Relaxed structures from a DFT study of N on As's site at the antiphase boundary on (110) in GaAs (F-43m); after sliding sideways from the ideal structure

They can include metastable forms, forms that only their symmetry keeps from distorting, and reference structures, such as a clean host or a free molecule. Many lattices were held, and may come from another functional. Learned potentials proposed many of the starting structures, and made any amorphous part.

A periodic cell with the fault and a point defect at one site (107 As, 108 Ga and 1 N atoms), relaxed in r2SCAN:
216
Lattice="0 11.3437 0 -12.0318 0 0 0 0 36.1827" pbc="T T T"
Ga -10.026 2.996 0.972
Ga -6.015 2.997 0.969
Ga -2.006 2.997 0.968
As -8.021 4.416 0.956
As -4.01 4.417 0.956
As 0 4.416 0.956
Ga -10.026 8.669 0.968
Ga -6.017 8.669 0.969
Ga -2.004 8.669 0.968
As -8.021 10.089 0.957
As -4.01 10.087 0.956
As 0.001 10.089 0.956
Ga -8.022 0.16 2.963
Ga -4.011 0.158 2.961
Ga 0.001 0.159 2.962
As -10.026 1.58 2.995
As -6.015 1.578 2.987
As -2.006 1.578 2.987
Ga -8.022 5.832 2.96
Ga -4.011 5.833 2.96
Ga 0.001 5.831 2.96
As -10.027 7.252 2.986
As -6.017 7.252 2.988
As -2.004 7.252 2.988
Ga -10.027 3.017 5.006
Ga -6.015 3.018 4.992
Ga -2.006 3.018 4.991
As -8.021 4.429 4.967
As -4.01 4.432 4.967
As 0 4.429 4.968
Ga -10.027 8.689 4.993
Ga -6.018 8.689 4.996
Ga -2.003 8.689 4.995
As -8.023 10.105 4.973
As -4.011 10.1 4.969
As 0.001 10.105 4.973
As -10.027 1.504 6.993
As -6.014 1.501 6.966
As -2.008 1.501 6.966
As -10.027 7.166 6.964
As -6.019 7.169 6.969
As -2.003 7.169 6.969
Ga -8.021 0.046 7.076
Ga -4.011 0.041 7.07
Ga -0.001 0.045 7.076
Ga -8.022 5.706 7.071
Ga -4.011 5.713 7.071
Ga 0 5.707 7.072
Ga -8.022 4.208 8.97
Ga -4.011 4.223 8.972
Ga -0.001 4.207 8.97
Ga -12.03 9.886 8.968
Ga -8.024 9.887 8.969
Ga -4.011 9.885 8.965
As -10.027 2.756 9.113
As -6.012 2.753 9.077
As -2.012 2.753 9.077
As -10.027 8.429 9.066
As -6.018 8.431 9.074
As -2.004 8.43 9.074
Ga -6.009 1.226 11.047
Ga -2.014 1.226 11.047
Ga -10.027 6.914 11.038
Ga -10.028 1.233 11.112
As -12.03 5.499 11.063
As -8.024 5.5 11.063
As -4.012 5.518 11.072
Ga -6.029 6.923 11.056
Ga -1.994 6.923 11.056
As -4.012 11.138 11.08
As -8.023 11.169 11.073
As -0.001 11.168 11.072
As -6.02 2.673 13.037
As -2.002 2.672 13.037
As -10.028 8.352 13.045
As -10.027 2.675 13.144
Ga -12.022 4.092 13.061
Ga -8.032 4.092 13.061
Ga -4.011 4.082 13.052
As -6.059 8.341 13.083
As -1.965 8.341 13.083
Ga -4.012 9.721 13.089
Ga -12 9.809 13.102
Ga -8.056 9.809 13.102
As -4.011 5.498 15.05
Ga -10.027 6.91 15.04
Ga -6.017 1.247 15.054
Ga -2.006 1.247 15.054
As -11.977 5.425 15.105
As -8.077 5.426 15.105
Ga -6.052 6.868 15.079
Ga -1.97 6.869 15.079
As -4.011 11.173 15.056
As -11.979 11.263 15.108
As -8.075 11.263 15.108
Ga -10.027 1.473 15.352
N -10.028 2.671 17.042
As -6.088 2.678 17.041
As -1.934 2.678 17.042
Ga -11.731 3.865 17.041
Ga -8.323 3.865 17.041
Ga -4.011 4.086 17.041
As -10.027 8.343 17.041
As -6.029 8.335 17.042
As -1.993 8.335 17.042
Ga -4.011 9.742 17.041
Ga -8.023 9.769 17.041
Ga 0.001 9.77 17.042
Ga -10.027 1.473 18.732
Ga -6.016 1.248 19.028
Ga -2.006 1.247 19.03
As -11.977 5.426 18.977
As -8.077 5.426 18.977
As -4.011 5.498 19.033
Ga -10.027 6.911 19.043
Ga -6.052 6.869 19.005
Ga -1.97 6.869 19.005
As -4.011 11.173 19.027
As -11.979 11.263 18.976
As -8.075 11.263 18.975
As -10.026 2.676 20.939
As -6.02 2.673 21.045
As -2.002 2.673 21.046
Ga -12.021 4.093 21.022
Ga -8.032 4.093 21.022
Ga -4.011 4.083 21.032
As -6.058 8.342 21
As -1.964 8.341 21.001
As -10.027 8.352 21.038
Ga -4.01 9.722 20.994
Ga -11.999 9.81 20.982
Ga -8.055 9.81 20.982
Ga -10.026 1.234 22.972
Ga -6.008 1.228 23.037
Ga -2.012 1.228 23.037
As -12.03 5.501 23.02
As -8.024 5.501 23.019
As -4.011 5.52 23.012
Ga -10.027 6.916 23.047
Ga -6.029 6.926 23.028
Ga -1.993 6.925 23.029
As -4.01 11.14 23.003
As -8.021 11.171 23.011
As 0.001 11.17 23.011
As -10.026 2.759 24.97
As -6.011 2.755 25.006
As -2.011 2.755 25.007
As -10.026 8.431 25.018
As -6.018 8.433 25.01
As -2.003 8.433 25.011
Ga -8.021 4.21 25.114
Ga -4.011 4.225 25.112
Ga 0 4.21 25.115
Ga -12.03 9.889 25.117
Ga -8.023 9.889 25.116
Ga -4.01 9.887 25.119
Ga -8.02 0.048 27.007
Ga -4.011 0.044 27.014
Ga -0.001 0.049 27.008
Ga -8.021 5.709 27.012
Ga -4.011 5.716 27.013
Ga 0.001 5.71 27.013
As -10.026 1.507 27.09
As -6.013 1.504 27.118
As -2.008 1.504 27.118
As -10.026 7.168 27.121
As -6.018 7.171 27.115
As -2.003 7.171 27.116
Ga -10.026 3.02 29.078
Ga -6.015 3.02 29.093
Ga -2.006 3.021 29.093
As -8.021 4.432 29.117
As -4.011 4.435 29.117
As 0 4.432 29.117
Ga -10.026 8.692 29.091
Ga -6.018 8.692 29.089
Ga -2.003 8.693 29.089
As -12.03 10.108 29.111
As -8.022 10.108 29.111
As -4.01 10.103 29.115
Ga -8.022 0.162 31.122
Ga -4.01 0.161 31.124
Ga 0.001 0.163 31.122
As -10.026 1.583 31.09
As -6.015 1.581 31.098
As -2.005 1.581 31.098
Ga -8.022 5.834 31.124
Ga -4.01 5.836 31.124
Ga 0.001 5.834 31.125
As -10.026 7.255 31.098
As -6.017 7.254 31.097
As -2.004 7.255 31.097
Ga -10.026 2.998 33.113
Ga -6.015 2.998 33.116
Ga -2.006 2.999 33.117
As -8.021 4.418 33.128
As -4.01 4.419 33.128
As 0 4.417 33.128
Ga -10.026 8.671 33.117
Ga -6.017 8.671 33.116
Ga -2.004 8.671 33.117
As -8.021 10.091 33.127
As -4.01 10.089 33.128
As 0.001 10.091 33.127
Ga -8.021 0.162 35.134
Ga -4.01 0.161 35.134
Ga 0.001 0.162 35.133
As -10.026 1.583 35.133
As -6.015 1.582 35.134
As -2.005 1.582 35.133
Ga -8.021 5.833 35.134
Ga -4.01 5.834 35.134
Ga 0.001 5.832 35.134
As -10.026 7.254 35.133
As -6.016 7.254 35.134
As -2.004 7.254 35.133
